Relaxed structures from a DFT study of CH3C(C)CH2 adsorbed on Mo(110)

They can include metastable forms and reference structures, such as a clean host or a free molecule. Learned potentials proposed many of the starting structures, and made any amorphous part.

A slab (C4H5Mo64), relaxed in rev-vdW-DF2 with the first 32 atoms held:
73
Lattice="10.9074 0 0 -3.6358 10.2836 0 0 0 25" pbc="T T F"
Mo 0 0 6
Mo 2.727 0 6
Mo 5.454 0 6
Mo 8.181 0 6
Mo -0.909 2.571 6
Mo 1.818 2.571 6
Mo 4.545 2.571 6
Mo 7.272 2.571 6
Mo -1.818 5.142 6
Mo 0.909 5.142 6
Mo 3.636 5.142 6
Mo 6.363 5.142 6
Mo -2.727 7.713 6
Mo 0 7.713 6
Mo 2.727 7.713 6
Mo 5.454 7.713 6
Mo 0.909 1.285 8.226
Mo 3.636 1.285 8.226
Mo 6.363 1.285 8.226
Mo 9.089 1.285 8.226
Mo 0 3.856 8.226
Mo 2.727 3.856 8.226
Mo 5.454 3.856 8.226
Mo 8.181 3.856 8.226
Mo -0.909 6.427 8.226
Mo 1.818 6.427 8.226
Mo 4.545 6.427 8.226
Mo 7.272 6.427 8.226
Mo -1.818 8.998 8.226
Mo 0.909 8.998 8.226
Mo 3.636 8.998 8.226
Mo 6.363 8.998 8.226
Mo 1.808 2.543 10.44
Mo -1.818 5.144 10.449
Mo 5.473 7.725 10.44
Mo 2.726 0 10.463
Mo 5.453 0 10.458
Mo 4.532 2.566 10.478
Mo 7.267 2.566 10.453
Mo 9.998 2.566 10.458
Mo 0.911 5.13 10.473
Mo 3.625 5.132 10.474
Mo 6.362 5.148 10.466
Mo -2.72 7.71 10.465
Mo -0.004 7.715 10.451
Mo 2.738 7.705 10.476
Mo 4.541 10.279 10.463
Mo 7.27 10.277 10.469
Mo 0.936 1.293 12.595
Mo 3.639 1.319 12.613
Mo 6.373 1.276 12.616
Mo 9.096 1.279 12.599
Mo -0.015 3.848 12.584
Mo 5.57 3.815 12.64
Mo 8.209 3.834 12.6
Mo -0.947 6.427 12.617
Mo 7.303 6.408 12.614
Mo -1.807 8.994 12.604
Mo 0.906 8.995 12.606
Mo 3.633 9.006 12.597
Mo 6.353 9.003 12.583
Mo 2.739 3.883 12.678
Mo 4.554 6.405 12.666
Mo 1.702 6.473 12.663
C 3.058 5.488 13.97
C 5.403 5.362 14.547
H 5.378 4.219 14.638
C 4.093 5.946 14.833
H 6.254 5.733 15.138
H 3.013 7.577 15.743
C 3.905 6.961 15.926
H 4.783 7.619 16.018
H 3.773 6.442 16.892

A slab (C4H5Mo64), relaxed in rev-vdW-DF2 with the first 32 atoms held:
73
Lattice="10.9074 0 0 -3.6358 10.2836 0 0 0 25" pbc="T T F"
Mo 0 0 6
Mo 2.727 0 6
Mo 5.454 0 6
Mo 8.181 0 6
Mo -0.909 2.571 6
Mo 1.818 2.571 6
Mo 4.545 2.571 6
Mo 7.272 2.571 6
Mo -1.818 5.142 6
Mo 0.909 5.142 6
Mo 3.636 5.142 6
Mo 6.363 5.142 6
Mo -2.727 7.713 6
Mo 0 7.713 6
Mo 2.727 7.713 6
Mo 5.454 7.713 6
Mo 0.909 1.285 8.226
Mo 3.636 1.285 8.226
Mo 6.363 1.285 8.226
Mo 9.089 1.285 8.226
Mo 0 3.856 8.226
Mo 2.727 3.856 8.226
Mo 5.454 3.856 8.226
Mo 8.181 3.856 8.226
Mo -0.909 6.427 8.226
Mo 1.818 6.427 8.226
Mo 4.545 6.427 8.226
Mo 7.272 6.427 8.226
Mo -1.818 8.998 8.226
Mo 0.909 8.998 8.226
Mo 3.636 8.998 8.226
Mo 6.363 8.998 8.226
Mo -1.795 5.16 10.44
Mo 5.452 7.712 10.449
Mo 1.813 10.262 10.44
Mo 0.003 0.006 10.453
Mo 2.73 0.005 10.463
Mo -0.908 2.584 10.478
Mo 1.818 2.571 10.458
Mo 4.556 2.563 10.476
Mo 7.277 2.584 10.474
Mo 0.909 5.143 10.463
Mo 3.633 5.145 10.451
Mo 6.374 5.145 10.473
Mo -2.722 7.715 10.458
Mo 0.005 7.717 10.469
Mo 2.732 7.707 10.465
Mo 4.538 10.283 10.466
Mo 9.168 1.19 12.64
Mo 0.921 1.279 12.616
Mo 3.627 1.286 12.597
Mo -0.03 3.842 12.613
Mo 2.729 3.86 12.606
Mo -0.907 6.399 12.595
Mo 1.825 6.419 12.603
Mo 7.275 6.444 12.584
Mo 4.532 6.463 12.618
Mo -1.81 8.995 12.599
Mo 0.901 9.007 12.583
Mo 3.665 8.976 12.614
Mo 6.394 8.979 12.6
Mo 6.387 1.284 12.665
Mo 8.16 3.837 12.678
Mo 5.371 3.952 12.663
C 6.751 3.001 13.97
C 7.654 0.833 14.547
H 8.722 1.239 14.636
C 6.665 1.872 14.831
H 3.952 10.191 15.138
H 4.757 2.328 15.729
C 5.642 1.705 15.92
H 5.326 0.655 16.017
H 6.078 2.014 16.886

A slab (C4H5Mo64), relaxed in rev-vdW-DF2 with the first 32 atoms held:
73
Lattice="10.9074 0 0 -3.6358 10.2836 0 0 0 25" pbc="T T F"
Mo 0 0 6
Mo 2.727 0 6
Mo 5.454 0 6
Mo 8.181 0 6
Mo -0.909 2.571 6
Mo 1.818 2.571 6
Mo 4.545 2.571 6
Mo 7.272 2.571 6
Mo -1.818 5.142 6
Mo 0.909 5.142 6
Mo 3.636 5.142 6
Mo 6.363 5.142 6
Mo -2.727 7.713 6
Mo 0 7.713 6
Mo 2.727 7.713 6
Mo 5.454 7.713 6
Mo 0.909 1.285 8.226
Mo 3.636 1.285 8.226
Mo 6.363 1.285 8.226
Mo 9.089 1.285 8.226
Mo 0 3.856 8.226
Mo 2.727 3.856 8.226
Mo 5.454 3.856 8.226
Mo 8.181 3.856 8.226
Mo -0.909 6.427 8.226
Mo 1.818 6.427 8.226
Mo 4.545 6.427 8.226
Mo 7.272 6.427 8.226
Mo -1.818 8.998 8.226
Mo 0.909 8.998 8.226
Mo 3.636 8.998 8.226
Mo 6.363 8.998 8.226
Mo 2.744 0.023 10.435
Mo 6.35 5.108 10.427
Mo 1.828 10.282 10.45
Mo 4.545 10.281 10.45
Mo -0.903 2.569 10.467
Mo 1.815 2.58 10.465
Mo 4.545 2.565 10.475
Mo 7.275 2.57 10.462
Mo 0.898 5.144 10.461
Mo 3.629 5.139 10.47
Mo 9.076 5.146 10.485
Mo -0.008 7.718 10.471
Mo 2.725 7.709 10.454
Mo 5.453 7.697 10.472
Mo 8.17 7.697 10.455
Mo -3.614 10.28 10.479
Mo 3.672 1.285 12.57
Mo 6.388 1.284 12.606
Mo 9.086 1.268 12.6
Mo -0.003 3.838 12.617
Mo 2.715 3.852 12.593
Mo 5.48 3.875 12.601
Mo 8.175 3.887 12.61
Mo -0.837 6.385 12.625
Mo 1.805 6.427 12.615
Mo 4.551 6.41 12.585
Mo 0.948 8.988 12.605
Mo 3.598 9.007 12.601
Mo 6.308 8.999 12.603
Mo 0.851 1.249 12.668
Mo 7.293 6.462 12.703
Mo -1.73 9.041 12.671
C 7.741 8.023 13.975
C -2.178 10.203 14.633
H 0.483 0.497 14.674
C -2.316 8.76 14.848
H 2.232 0.396 15.245
H -1.362 7.026 15.721
C -1.511 8.094 15.937
H -0.53 8.575 16.066
H -2.053 8.171 16.895

A slab (C4H5Mo64), relaxed in rev-vdW-DF2 with the first 32 atoms held:
73
Lattice="10.9074 0 0 -3.6358 10.2836 0 0 0 25" pbc="T T F"
Mo 0 0 6
Mo 2.727 0 6
Mo 5.454 0 6
Mo 8.181 0 6
Mo -0.909 2.571 6
Mo 1.818 2.571 6
Mo 4.545 2.571 6
Mo 7.272 2.571 6
Mo -1.818 5.142 6
Mo 0.909 5.142 6
Mo 3.636 5.142 6
Mo 6.363 5.142 6
Mo -2.727 7.713 6
Mo 0 7.713 6
Mo 2.727 7.713 6
Mo 5.454 7.713 6
Mo 0.909 1.285 8.226
Mo 3.636 1.285 8.226
Mo 6.363 1.285 8.226
Mo 9.089 1.285 8.226
Mo 0 3.856 8.226
Mo 2.727 3.856 8.226
Mo 5.454 3.856 8.226
Mo 8.181 3.856 8.226
Mo -0.909 6.427 8.226
Mo 1.818 6.427 8.226
Mo 4.545 6.427 8.226
Mo 7.272 6.427 8.226
Mo -1.818 8.998 8.226
Mo 0.909 8.998 8.226
Mo 3.636 8.998 8.226
Mo 6.363 8.998 8.226
Mo 1.814 2.55 10.443
Mo 9.992 2.552 10.445
Mo 2.761 7.732 10.444
Mo 5.478 7.72 10.435
Mo 8.183 0.003 10.47
Mo 4.543 2.572 10.467
Mo 7.27 2.577 10.465
Mo -1.807 5.139 10.477
Mo 0.912 5.123 10.463
Mo 3.631 5.154 10.483
Mo 6.358 5.152 10.48
Mo -2.723 7.71 10.46
Mo -0.011 7.712 10.463
Mo -3.634 10.277 10.467
Mo -0.91 10.281 10.455
Mo 1.815 10.281 10.456
Mo 0.925 1.311 12.594
Mo 3.652 1.258 12.616
Mo 6.359 1.293 12.605
Mo 9.105 1.289 12.596
Mo 2.796 3.806 12.63
Mo 5.518 3.806 12.634
Mo 0.052 3.879 12.636
Mo 8.184 3.859 12.605
Mo 7.269 6.411 12.62
Mo 1.708 6.481 12.626
Mo -1.817 8.998 12.61
Mo 0.893 9.02 12.603
Mo 3.641 8.978 12.585
Mo 6.349 8.963 12.591
Mo 4.506 6.393 12.701
Mo -0.966 6.465 12.653
C 3.072 5.442 13.953
C 0.615 5.457 14.436
H 0.523 4.316 14.581
C 1.988 5.936 14.76
H -0.17 5.932 15.057
H 3.114 7.462 15.776
C 2.188 6.885 15.911
H 1.342 7.581 16.013
H 2.272 6.318 16.854

A slab (C4H5Mo64), relaxed in rev-vdW-DF2 with the first 32 atoms held:
73
Lattice="10.9074 0 0 -3.6358 10.2836 0 0 0 25" pbc="T T F"
Mo 0 0 6
Mo 2.727 0 6
Mo 5.454 0 6
Mo 8.181 0 6
Mo -0.909 2.571 6
Mo 1.818 2.571 6
Mo 4.545 2.571 6
Mo 7.272 2.571 6
Mo -1.818 5.142 6
Mo 0.909 5.142 6
Mo 3.636 5.142 6
Mo 6.363 5.142 6
Mo -2.727 7.713 6
Mo 0 7.713 6
Mo 2.727 7.713 6
Mo 5.454 7.713 6
Mo 0.909 1.285 8.226
Mo 3.636 1.285 8.226
Mo 6.363 1.285 8.226
Mo 9.089 1.285 8.226
Mo 0 3.856 8.226
Mo 2.727 3.856 8.226
Mo 5.454 3.856 8.226
Mo 8.181 3.856 8.226
Mo -0.909 6.427 8.226
Mo 1.818 6.427 8.226
Mo 4.545 6.427 8.226
Mo 7.272 6.427 8.226
Mo -1.818 8.998 8.226
Mo 0.909 8.998 8.226
Mo 3.636 8.998 8.226
Mo 6.363 8.998 8.226
Mo 5.48 7.735 10.43
Mo 1.818 10.281 10.444
Mo 0.002 0.005 10.466
Mo 8.177 0.002 10.463
Mo 1.811 2.559 10.454
Mo 4.541 2.579 10.479
Mo 7.262 2.58 10.468
Mo 9.997 2.571 10.463
Mo -1.817 5.141 10.453
Mo 0.906 5.13 10.478
Mo 3.645 5.139 10.487
Mo 6.379 5.153 10.45
Mo -2.722 7.713 10.461
Mo -0.004 7.712 10.455
Mo 2.734 7.707 10.47
Mo -0.907 10.281 10.467
Mo 3.649 1.223 12.568
Mo 0.895 1.284 12.6
Mo 6.365 1.259 12.599
Mo 9.106 1.267 12.604
Mo -0.018 3.856 12.599
Mo 8.161 3.853 12.605
Mo -0.937 6.423 12.613
Mo 4.551 6.393 12.618
Mo 7.295 6.404 12.598
Mo -1.833 9.001 12.6
Mo 0.915 8.992 12.614
Mo 3.623 9.015 12.585
Mo 6.353 8.976 12.586
Mo 2.701 3.831 12.658
Mo 5.477 3.818 12.726
Mo 1.737 6.486 12.701
C 3.065 5.674 13.968
C 4.22 3.695 14.584
H 3.225 3.177 14.734
C 4.139 5.157 14.741
H 4.94 3.137 15.207
H 4.772 6.952 15.787
C 4.766 5.863 15.92
H 5.8 5.521 16.075
H 4.189 5.628 16.832
